Relaxed structures from a DFT study of these cases:
- the reaction Sn* + F* + HCl(g) → SnCl* + HF(g) at a top Sn atom (originally bonded to 5 O and 1 F) on fluorinated rutile SnO2(110), with 9.3 F per nm²
- the reaction SnCl* + 3 F* → Sn vacancy + SnF3Cl(g) at a top Sn atom (originally bonded to 5 O and 1 F) on fluorinated rutile SnO2(110), with 9.3 F per nm²
- the reaction Sn* + 4 F* → Sn vacancy + SnF4(g) at a top Sn atom (originally bonded to 5 O and 1 F) on fluorinated rutile SnO2(110), with 9.3 F per nm²
- the reaction Sn* + 4 F* + HCl(g) → Sn vacancy + SnF3Cl(g) + HF(g) at a top Sn atom (originally bonded to 5 O and 1 F) on fluorinated rutile SnO2(110), with 9.3 F per nm²
- the reaction Sn* + F* + SiCl4(g) → SnCl* + SiFCl3(g) at a top Sn atom (originally bonded to 5 O and 1 F) on fluorinated rutile SnO2(110), with 9.3 F per nm²
- the reaction Sn* + 4 F* + SiCl4(g) → Sn vacancy + SnF3Cl(g) + SiFCl3(g) at a top Sn atom (originally bonded to 5 O and 1 F) on fluorinated rutile SnO2(110), with 9.3 F per nm²
- a top Sn atom (originally bonded to 5 O and 1 F) carrying 1 Cl (the surface has 1 F fewer) on fluorinated rutile SnO2(110), with 9.3 F per nm²

They can include metastable forms and reference structures, such as a clean host or a free molecule. Learned potentials proposed many of the starting structures, and made any amorphous part.

A slab (F20O84Sn47), relaxed in r2SCAN+rVV10 with the first 78 atoms held:
151
Lattice="11.7086 0 0 4.0184 10.9974 0 0 0 35" pbc="T T F"
F 2.622 1.834 6.001
F 5.241 3.667 6.001
F 7.865 5.499 6.001
F 10.487 7.33 6.001
F 13.108 9.16 6
F 4.019 10.996 6
F 7.162 0.92 6.77
F 9.783 2.751 6.77
F 12.404 4.586 6.769
F 3.317 6.419 6.77
F 5.939 8.251 6.77
F 8.559 10.085 6.769
Sn 11.705 0.003 7.896
Sn 2.618 1.837 7.897
Sn 5.239 3.67 7.898
Sn 7.86 5.502 7.898
Sn 10.481 7.336 7.897
Sn 13.102 9.168 7.897
O 9.626 0.187 8.003
O 4.697 1.655 8.011
O 12.247 2.02 8.004
O 7.318 3.487 8.01
O 3.159 3.853 8.006
O 9.939 5.321 8.011
O 5.781 5.686 8.006
O 12.56 7.154 8.012
O 8.402 7.519 8.005
O 3.473 8.987 8.01
O 11.023 9.352 8.005
O 6.094 10.82 8.011
Sn 5.851 0.004 8.1
Sn 8.472 1.837 8.101
Sn 11.093 3.67 8.098
Sn 13.714 5.503 8.1
Sn 4.627 7.336 8.1
Sn 7.248 9.169 8.099
O 7.161 0.921 9.353
O 9.782 2.755 9.352
O 12.402 4.587 9.352
O 3.316 6.42 9.352
O 5.937 8.254 9.352
O 8.558 10.087 9.352
O 11.704 0.006 9.982
O 2.617 1.838 9.983
O 5.239 3.671 9.983
O 7.86 5.503 9.983
O 10.481 7.336 9.983
O 13.102 9.17 9.983
Sn 1.308 0.92 11.277
Sn 3.929 2.753 11.277
Sn 6.55 4.586 11.278
Sn 9.171 6.419 11.278
Sn 11.792 8.252 11.277
Sn 14.413 10.085 11.277
O 9.217 0.772 11.363
Sn 7.162 0.921 11.416
O 5.106 1.071 11.364
O 11.839 2.604 11.364
Sn 9.783 2.753 11.415
O 7.727 2.903 11.363
O 2.751 4.437 11.364
Sn 12.404 4.586 11.414
O 10.348 4.736 11.364
O 5.373 6.27 11.362
Sn 3.317 6.42 11.415
O 12.969 6.569 11.362
O 7.994 8.103 11.363
Sn 5.938 8.252 11.415
O 3.882 8.402 11.363
O 10.614 9.936 11.362
Sn 8.559 10.085 11.415
O 6.503 10.235 11.362
O 11.706 0.004 12.594
O 2.618 1.837 12.595
O 5.239 3.671 12.595
O 7.86 5.504 12.595
O 10.482 7.336 12.595
O 13.102 9.169 12.594
O 7.11 0.918 13.445
O 9.794 2.757 13.432
O 5.946 8.264 13.446
O 8.559 10.092 13.394
O 12.428 4.603 13.457
O 3.315 6.395 13.456
Sn 11.698 0.007 14.635
Sn 5.234 3.675 14.646
O 9.629 0.155 14.67
O 4.667 1.705 14.71
Sn 2.615 1.821 14.672
Sn 8.454 1.825 14.659
O 12.265 2.003 14.695
O 7.301 3.521 14.706
Sn 11.11 3.687 14.729
O 3.174 3.813 14.749
O 9.929 5.346 14.678
Sn 7.877 5.509 14.66
O 5.815 5.651 14.723
O 12.55 7.187 14.731
Sn 4.629 7.337 14.718
Sn 10.475 7.353 14.657
O 8.42 7.473 14.65
O 3.441 9.012 14.698
Sn 13.105 9.165 14.674
O 11.074 9.331 14.675
O 6.053 10.856 14.666
Sn 13.719 5.506 14.809
Sn 7.294 9.202 14.754
Sn 9.814 10.965 14.768
O 7.165 0.923 16.016
O 9.746 2.736 15.983
O 5.945 8.271 15.997
O 8.56 10.078 16.012
O 12.378 4.582 16.089
O 3.362 6.419 16.071
O 11.651 0.03 16.675
O 5.294 3.623 16.732
O 10.456 7.386 16.696
O 2.586 1.764 16.787
O 7.92 5.539 16.759
O 13.097 9.212 16.817
Sn 7.066 1.03 17.985
Sn 3.949 2.703 18.013
Sn 9.761 2.781 17.964
Sn 6.576 4.627 17.964
O 13.034 6.55 18.012
Sn 5.998 8.201 17.975
Sn 1.19 0.937 18.053
O 11.77 2.629 18.088
O 2.779 4.356 18.069
O 5.408 6.239 18.078
Sn 9.178 6.557 18.143
Sn 11.81 8.162 18.052
O 3.978 8.397 18.125
Sn 14.466 10.102 18.093
F 6.354 10.214 18.145
O 7.737 2.968 18.234
Sn 12.387 4.614 18.177
O 10.269 4.729 18.157
Sn 3.357 6.37 18.157
O 9.114 0.834 18.256
F 10.903 10.053 18.343
O 5.205 1.24 18.449
O 7.827 7.974 18.479
O 11.664 0.058 19.32
F 2.576 1.815 19.333
F 5.235 3.828 19.314
O 10.561 7.352 19.321
F 7.85 5.381 19.379
F 13.184 9.092 19.367
F 12.403 4.516 20.082
F 3.392 6.412 20.067
